Relaxed structures: I41/amd Sn(101) on Im-3m Cs(110)

7 cells of Sn(101) on 5 of Cs(110), with [31-3] along [1-13]; the film is strained by +0.9% and −2.1% in the plane and +1.0% along its normal. The learned potential PET-MAD placed the film on the substrate, for up to three pairs of terminations. DFT then relaxed up to 6 Å on each side of the interface, with the rest of the substrate held and the rest of the film rigid, and the same atoms of each slab alone.

The interface (Cs15Sn70), relaxed in r2SCAN+rVV10:
85
Lattice="1.7784 10.0602 0 -12.4488 5.0301 0 0 0 38.4" pbc="T T F"
Cs -12.447 5.029 7.596
Cs -7.112 5.029 7.596
Cs -1.777 5.029 7.596
Cs -8.891 10.059 7.596
Cs -3.556 10.059 7.596
Cs -3.557 2.515 11.946
Cs -10.67 7.545 11.946
Cs -5.335 7.545 11.946
Cs 0 7.545 11.946
Cs -7.114 12.575 11.946
Cs -8.397 5.643 16.388
Cs -2.509 5.725 16.416
Cs 0.347 9.936 16.362
Cs -3.916 11.558 16.407
Cs -9.167 11.008 16.492
Sn -2.231 2.638 18.979
Sn -5.462 5.661 19.029
Sn -2.829 9.048 18.982
Sn -11.254 4.916 19.083
Sn 0.344 6.447 19.064
Sn -8.746 8.317 19.11
Sn -6.35 12.256 19.135
Sn -11.773 8.483 19.701
Sn -5.842 9.238 19.701
Sn -5.142 2.799 19.952
Sn -8.388 5.495 20.039
Sn -2.606 6.297 20.039
Sn -0.021 9.866 19.993
Sn -9.261 12.121 20.035
Sn -3.086 10.402 21.703
Sn -2.318 3.874 21.773
Sn -11.495 6.185 21.837
Sn -5.637 6.895 21.816
Sn -8.923 9.692 21.774
Sn 0.19 7.504 21.952
Sn -6.379 13.252 22.029
Sn 0.58 4.558 22.579
Sn -6.03 10.297 22.577
Sn -2.011 1.035 22.687
Sn -5.258 3.968 22.698
Sn -8.605 6.824 22.694
Sn -2.768 7.557 22.721
Sn -9.368 13.328 22.723
Sn -8.429 4.734 24.881
Sn -2.586 5.452 24.881
Sn -11.732 7.608 24.881
Sn -5.888 8.326 24.881
Sn -0.045 9.045 24.881
Sn -9.191 11.201 24.881
Sn -3.348 11.919 24.881
Sn -2.241 2.51 25.479
Sn -11.387 4.666 25.479
Sn -5.544 5.385 25.479
Sn 0.299 6.104 25.479
Sn -8.847 8.259 25.479
Sn -3.003 8.978 25.479
Sn -6.306 11.852 25.479
Sn -5.309 3.413 27.855
Sn 0.534 4.131 27.855
Sn -8.612 6.287 27.855
Sn -2.769 7.006 27.855
Sn -6.071 9.88 27.855
Sn -0.228 10.598 27.855
Sn -9.374 12.754 27.855
Sn -2.417 4.016 28.202
Sn -11.563 6.172 28.202
Sn -5.72 6.891 28.202
Sn 0.123 7.609 28.202
Sn -9.023 9.765 28.202
Sn -3.179 10.483 28.202
Sn -6.482 13.358 28.202
Sn -2.19 2.097 30.557
Sn -5.493 4.971 30.557
Sn 0.35 5.69 30.557
Sn -8.796 7.846 30.557
Sn -2.953 8.564 30.557
Sn -6.255 11.439 30.557
Sn -9.558 14.313 30.557
Sn -8.447 4.869 30.869
Sn -2.604 5.587 30.869
Sn -11.75 7.743 30.869
Sn -5.906 8.462 30.869
Sn -0.063 9.18 30.869
Sn -9.209 11.336 30.869
Sn -3.366 12.055 30.869

The strained slab of I41/amd Sn(101) alone (Sn70), relaxed in r2SCAN+rVV10:
70
Lattice="1.7784 10.0602 0 -12.4488 5.0301 0 0 0 25.6" pbc="T T F"
Sn -2.114 2.445 7.197
Sn -11.259 4.6 7.19
Sn -5.42 5.319 7.188
Sn 0.422 6.039 7.198
Sn -8.721 8.201 7.189
Sn -2.877 8.915 7.192
Sn -6.18 11.783 7.209
Sn -5.075 2.377 7.342
Sn -9.142 11.717 7.337
Sn -8.38 5.261 7.364
Sn -2.538 5.973 7.354
Sn -11.681 8.127 7.355
Sn -5.837 8.842 7.355
Sn 0.007 9.564 7.352
Sn -8.905 9.907 9.746
Sn -3.063 10.623 9.748
Sn -8.143 3.437 9.759
Sn -2.298 4.155 9.753
Sn -11.446 6.307 9.752
Sn -5.604 7.024 9.752
Sn 0.238 7.747 9.755
Sn -1.945 1.089 10.139
Sn -5.245 3.96 10.131
Sn 0.598 4.683 10.142
Sn -8.551 6.843 10.143
Sn -2.708 7.558 10.139
Sn -6.01 10.431 10.147
Sn -9.313 13.301 10.13
Sn -8.342 4.822 12.491
Sn -2.499 5.541 12.491
Sn -11.645 7.697 12.491
Sn -5.802 8.415 12.491
Sn 0.041 9.134 12.491
Sn -9.105 11.29 12.491
Sn -3.261 12.008 12.491
Sn -2.155 2.599 13.089
Sn -11.301 4.755 13.089
Sn -5.458 5.473 13.089
Sn 0.386 6.192 13.089
Sn -8.76 8.348 13.089
Sn -2.917 9.066 13.089
Sn -6.22 11.941 13.089
Sn -5.223 3.501 15.465
Sn 0.62 4.22 15.465
Sn -8.526 6.376 15.465
Sn -2.682 7.094 15.465
Sn -5.985 9.969 15.465
Sn -0.142 10.687 15.465
Sn -9.288 12.843 15.465
Sn -8.174 3.386 15.812
Sn -2.331 4.105 15.812
Sn -11.477 6.261 15.812
Sn -5.633 6.979 15.812
Sn 0.21 7.698 15.812
Sn -8.936 9.853 15.812
Sn -3.093 10.572 15.812
Sn -2.104 2.186 18.167
Sn -5.407 5.06 18.167
Sn 0.437 5.779 18.167
Sn -8.709 7.934 18.167
Sn -2.866 8.653 18.167
Sn -6.169 11.527 18.167
Sn -9.472 14.402 18.167
Sn -5.058 2.083 18.478
Sn -8.361 4.957 18.478
Sn -2.517 5.676 18.478
Sn -11.663 7.832 18.478
Sn -5.82 8.55 18.478
Sn 0.023 9.269 18.478
Sn -9.123 11.425 18.478
